Relaxed surfaces of Cd3Cr9S15Te (Pm)

Miller indices refer to the conventional cell with roughly a = 7.4 Å, b = 7.4 Å, c = 10.1 Å, beta = 90.0°. A slab's termination, or an adsorbate's site, needn't be the most stable one. Unless it was free, the lattice is the bulk crystal's, which may come from another functional.

A (001) slab (6 Cd, 18 Cr, 30 S and 2 Te atoms, net moment 56 μB), relaxed in r2SCAN with the first 28 atoms held:
56
Lattice="7.3501 0 0 0 7.3752 0 0 0 33.4808" pbc="T T F"
S 1.616 0 12.315
S 5.79 0 12.339
S 1.649 3.688 12.332
Cr 0.022 1.846 12.383
S 5.741 3.688 12.395
Cr 0.022 5.53 12.383
Cd 3.701 0 13.689
S 0.032 2.101 14.763
Cr 1.875 3.688 14.798
S 0.032 5.274 14.763
Cr 5.527 3.688 14.889
S 3.707 2.086 15.076
S 3.707 5.289 15.076
Cd 0.124 0 16.178
S 5.275 3.688 17.303
Cr 3.796 1.794 17.509
Te 1.934 3.688 17.458
Cr 3.796 5.582 17.509
S 2.197 0 17.633
S 5.423 0 17.641
Cd 7.022 3.688 19.027
Cr 1.962 0 20.041
S 3.78 1.63 20.01
S 3.78 5.745 20.01
Cr 5.585 0 20.068
S 0.069 1.546 20.144
S 0.069 5.829 20.144
Cr 3.762 3.688 21.249
Te 2.048 3.688 6.728
S 5.081 3.688 7.445
S 2.127 0 7.591
S 5.308 0 7.603
Cr 3.745 1.767 7.76
Cr 3.745 5.608 7.76
Cd 7.328 3.688 8.515
Cr 1.823 0 9.936
Cr 5.563 0 9.962
S 0.013 1.599 10.008
S 0.013 5.776 10.008
S 3.672 1.601 10.06
S 3.672 5.774 10.06
Cr 3.7 3.688 11.161
S 1.684 3.688 22.446
S 1.693 0 22.479
S 5.866 0 22.454
Cr 0.068 1.858 22.504
S 5.777 3.688 22.468
Cr 0.068 5.517 22.504
Cd 3.896 0 23.886
Cr 1.862 3.688 24.784
Cr 5.385 3.688 24.888
S 0.023 2.129 24.961
S 0.023 5.246 24.961
Cd 1.276 0 25.308
S 3.564 2.101 25.282
S 3.564 5.274 25.282

A (001) slab (6 Cd, 18 Cr, 30 S and 2 Te atoms, net moment 56 μB), relaxed in r2SCAN with the first 28 atoms held:
56
Lattice="7.3501 0 0 0 7.3752 0 0 0 33.2198" pbc="T T F"
Cd 3.701 0 11.965
S 0.032 2.101 13.039
S 0.032 5.274 13.039
Cr 1.875 3.688 13.074
Cr 5.527 3.688 13.165
S 3.707 2.086 13.352
S 3.707 5.289 13.352
Cd 0.124 0 14.454
S 5.275 3.688 15.579
Te 1.934 3.688 15.734
Cr 3.796 1.794 15.785
Cr 3.796 5.582 15.785
S 2.197 0 15.909
S 5.423 0 15.917
Cd 7.022 3.688 17.303
Cr 1.962 0 18.317
Cr 5.585 0 18.344
S 3.78 1.63 18.286
S 3.78 5.745 18.286
S 0.069 1.546 18.42
S 0.069 5.829 18.42
Cr 3.762 3.688 19.525
S 1.67 0 20.704
S 5.844 0 20.728
S 1.703 3.688 20.721
Cr 0.076 1.846 20.773
S 5.795 3.688 20.784
Cr 0.076 5.53 20.773
Cd 6.163 3.688 7.93
S 0.02 1.549 8.153
S 3.771 1.607 8.188
S 0.02 5.826 8.153
S 3.771 5.768 8.188
Cr 2.013 0 8.327
Cr 5.527 0 8.385
Cr 3.643 3.688 9.314
S 1.596 0 10.622
Cr 0.032 1.855 10.645
S 1.657 3.688 10.634
Cr 0.032 5.52 10.645
S 5.832 0 10.664
S 5.691 3.688 10.699
Cd 3.751 0 22.052
S 0.079 2.084 23.156
Cr 1.88 3.688 23.233
S 0.079 5.291 23.156
S 3.744 2.129 23.333
Cr 5.595 3.688 23.283
S 3.744 5.246 23.333
Cd 0.219 0 24.705
Cr 3.908 1.761 25.588
S 5.373 3.688 25.644
Cr 3.908 5.614 25.588
S 2.374 0 25.959
S 5.417 0 25.978
Te 1.975 3.688 25.978

A (110) slab (9 Cd, 27 Cr, 45 S and 3 Te atoms, net moment 84 μB), relaxed in r2SCAN with the first 30 atoms held:
84
Lattice="10.1133 0 0 0.039 10.4123 0 0 0 29.7273" pbc="T T F"
Cd 2.856 2.296 12.125
Cd 7.652 7.772 12.396
S 8.706 1.443 13.516
S 6.284 3.717 13.551
S 3.86 6.65 13.58
S 1.499 8.973 13.601
Cr 6.327 1.264 13.699
Te 1.298 3.899 13.733
Cr 8.751 3.867 13.702
Cr 1.359 6.554 13.715
Cr 3.928 9.078 13.707
S 3.975 1.056 13.914
S 9.039 6.294 13.868
S 6.313 9.252 13.881
Cr 5.099 5.175 15.014
Cd 0.008 0.014 15.059
S 6.267 1.082 16.131
S 9.039 4.026 16.129
S 1.161 6.258 16.101
S 4.014 9.278 16.097
Cr 3.882 1.297 16.347
Cr 8.862 6.445 16.288
Cr 6.366 9.062 16.304
Cr 1.359 3.871 16.389
S 6.369 6.605 16.449
S 1.475 1.472 16.522
S 3.86 3.736 16.484
S 8.745 8.878 16.483
Cd 2.895 7.485 17.331
Cd 7.652 2.548 17.602
Cd 6.65 1.721 8.289
S 1.512 3.731 8.322
S 8.62 6.751 8.356
Te 1.414 9.105 8.364
S 9.008 1.039 8.622
S 6.197 4.137 8.611
Cr 1.376 1.397 8.665
S 3.79 1.579 8.673
Cr 3.804 4.032 8.746
S 3.934 6.4 8.72
Cr 6.312 6.592 8.773
S 6.46 8.986 8.753
Cr 8.854 9.036 8.762
Cd 0.027 5.239 9.656
Cr 5.056 10.408 9.875
S 1.133 1.03 10.933
S 3.987 4.153 11.011
S 6.226 6.286 11.046
S 9.101 9.271 11.041
Cr 8.856 1.272 11.101
Cr 6.338 3.89 11.106
Cr 3.846 6.546 11.135
S 6.4 1.398 11.204
S 8.723 3.709 11.25
Cr 1.376 9.059 11.151
S 1.448 6.668 11.301
S 3.783 8.974 11.27
S 8.768 6.597 18.729
S 3.809 1.398 18.817
S 1.478 3.767 18.827
S 6.387 8.921 18.764
Cr 1.354 1.344 18.928
Cr 3.894 3.848 18.929
Cr 6.387 6.473 18.914
Cr 8.792 9.019 18.91
Te 1.308 9.105 18.868
S 9.07 1.035 18.964
S 6.269 4.075 18.963
S 4.032 6.216 19.056
Cr 5.115 10.33 20.193
Cd 0.049 5.226 20.473
Cr 8.818 1.22 21.248
Cr 6.431 3.919 21.236
S 6.414 1.453 21.312
S 6.299 6.308 21.326
Cr 3.892 6.541 21.33
S 9.02 9.232 21.323
S 1.172 1.024 21.413
S 4.041 4.064 21.415
S 3.741 8.938 21.434
Cr 1.298 9.021 21.437
S 8.696 3.566 21.659
Cd 3.533 1.671 21.791
S 1.569 6.713 21.796

A (100) slab (6 Cd, 18 Cr, 30 S and 2 Te atoms, net moment 56 μB), relaxed in r2SCAN with the first 27 atoms held:
56
Lattice="7.3752 0 0 0 10.1133 0 0 0 27.5671" pbc="T T F"
S 0 1.46 10.969
Cr 0 3.889 11.118
Cr 3.688 8.823 11.087
S 3.688 6.33 11.314
S 0 6.274 11.364
Cd 3.688 2.856 12.56
Cr 1.846 6.327 12.946
Cr 5.53 6.327 12.946
S 2.101 8.706 12.943
S 5.274 8.706 12.943
Cd 0 0.008 13.027
S 1.546 3.975 12.952
S 5.829 3.975 12.952
S 0 6.267 14.54
S 3.688 6.284 14.573
Te 3.688 1.298 14.83
Cr 0 3.882 14.845
Cr 3.688 8.751 14.786
S 0 1.475 15.093
Cr 3.688 5.099 16.638
Cd 0 7.652 16.617
S 2.086 9.039 16.616
S 5.289 9.039 16.616
Cr 1.794 1.359 16.692
Cr 5.582 1.359 16.692
S 1.63 3.86 16.663
S 5.745 3.86 16.663
S 0 5.793 6.978
Te 3.688 1.13 7.233
S 3.688 6.487 7.5
S 0 1.485 7.673
Cr 0 3.823 7.915
Cr 3.688 8.658 7.896
Cd 0 7.235 8.967
Cr 1.786 1.268 9.253
Cr 5.589 1.268 9.253
Cr 3.688 5.133 9.269
S 1.749 3.749 9.397
S 5.627 3.749 9.397
S 1.966 8.962 9.363
S 5.409 8.962 9.363
S 3.688 1.119 10.769
S 3.688 1.18 18.229
S 0 1.508 18.318
S 3.688 6.395 18.549
Cr 3.688 8.896 18.48
Cr 0 3.911 18.562
S 0 6.284 18.704
Cd 3.688 3.121 19.756
Cd 0 9.614 19.758
Cr 1.904 6.366 19.992
Cr 5.472 6.366 19.992
S 2.145 8.665 20.326
S 5.23 8.665 20.326
S 1.572 4.096 20.398
S 5.804 4.096 20.398

A (100) slab (6 Cd, 18 Cr, 30 S and 2 Te atoms, net moment 56 μB), relaxed in r2SCAN with the first 27 atoms held:
56
Lattice="7.3752 0 0 0 10.1133 0 0 0 27.5671" pbc="T T F"
S 0 1.46 10.969
Cr 0 3.889 11.118
Cr 3.688 8.823 11.087
S 3.688 6.33 11.314
S 0 6.274 11.364
Cd 3.688 2.856 12.56
Cr 1.846 6.327 12.946
Cr 5.53 6.327 12.946
S 2.101 8.706 12.943
S 5.274 8.706 12.943
Cd 0 0.008 13.027
S 1.546 3.975 12.952
S 5.829 3.975 12.952
S 0 6.267 14.54
S 3.688 6.284 14.573
Te 3.688 1.298 14.83
Cr 0 3.882 14.845
Cr 3.688 8.751 14.786
S 0 1.475 15.093
Cr 3.688 5.099 16.638
Cd 0 7.652 16.617
S 2.086 9.039 16.616
S 5.289 9.039 16.616
Cr 1.794 1.359 16.692
Cr 5.582 1.359 16.692
S 1.63 3.86 16.663
S 5.745 3.86 16.663
S 0 5.824 6.983
Te 3.688 1.099 7.232
S 3.688 6.474 7.371
S 0 1.49 7.679
Cr 0 3.836 7.896
Cr 3.688 8.623 7.893
Cd 0 7.252 8.974
Cr 3.688 5.198 9.208
Cr 1.791 1.279 9.256
Cr 5.585 1.279 9.256
S 1.751 3.76 9.39
S 5.625 3.76 9.39
S 1.971 8.962 9.363
S 5.404 8.962 9.363
S 3.688 1.12 10.773
S 3.688 1.18 18.23
S 0 1.509 18.32
S 3.688 6.403 18.544
Cr 3.688 8.896 18.478
Cr 0 3.908 18.56
S 0 6.279 18.701
Cd 3.688 3.12 19.754
Cd 0 9.617 19.758
Cr 1.901 6.366 19.993
Cr 5.475 6.366 19.993
S 2.143 8.662 20.328
S 5.232 8.662 20.328
S 1.572 4.097 20.401
S 5.803 4.097 20.401

A (010) slab (6 Cd, 18 Cr, 30 S and 2 Te atoms, net moment 56 μB), relaxed in r2SCAN with the first 28 atoms held:
56
Lattice="7.3501 0 0 -0.0536 10.1132 0 0 0 27.5842" pbc="T T F"
Cr 5.473 1.32 10.878
Cr 1.822 1.411 10.878
S 5.687 3.813 10.878
S 1.595 3.877 10.878
Cr 3.655 5.073 10.878
Cd 6.915 7.295 10.878
Te 1.826 8.864 10.878
S 5.168 9.019 10.878
S 3.654 1.133 12.479
S 7.328 1.446 12.464
Cr 7.319 3.825 12.72
Cr 3.688 8.813 12.772
S 3.673 6.311 12.935
S 7.312 6.177 13.019
Cd 0.07 0.031 14.565
Cd 3.647 2.519 14.565
S 1.563 3.894 14.565
S 5.737 3.87 14.565
Cr 1.855 6.281 14.565
Cr 5.478 6.254 14.565
S 2.09 8.689 14.565
S 5.316 8.681 14.565
S 7.312 6.177 16.111
S 3.673 6.311 16.196
Cr 7.319 3.825 16.411
Cr 3.688 8.813 16.359
S 3.654 1.133 16.652
S 7.328 1.446 16.667
S 1.552 4.023 7.11
S 5.774 3.999 7.059
S 2.144 8.601 7.076
S 5.28 8.607 7.112
Cr 5.427 6.284 7.406
Cr 1.909 6.305 7.48
Cd 3.667 3.049 7.731
Cd 0.045 9.584 7.796
S 7.305 6.196 8.709
Cr 7.319 3.845 8.931
S 3.704 6.334 8.916
Cr 3.691 8.835 8.907
S 3.653 1.131 9.273
S 7.324 1.468 9.283
S 1.84 3.745 17.995
S 5.424 9.05 18.014
S 5.673 3.747 18.232
Cr 1.841 1.31 18.278
Cr 5.506 1.299 18.26
Cr 3.71 5.213 18.314
Te 1.775 8.721 18.336
Cd 6.826 6.805 18.712
Cr 0.219 3.692 19.557
Cr 3.953 8.897 19.735
S 3.705 1.099 19.866
S 0.019 1.464 19.891
S 4.447 6.649 19.928
S 0.453 5.459 20.693
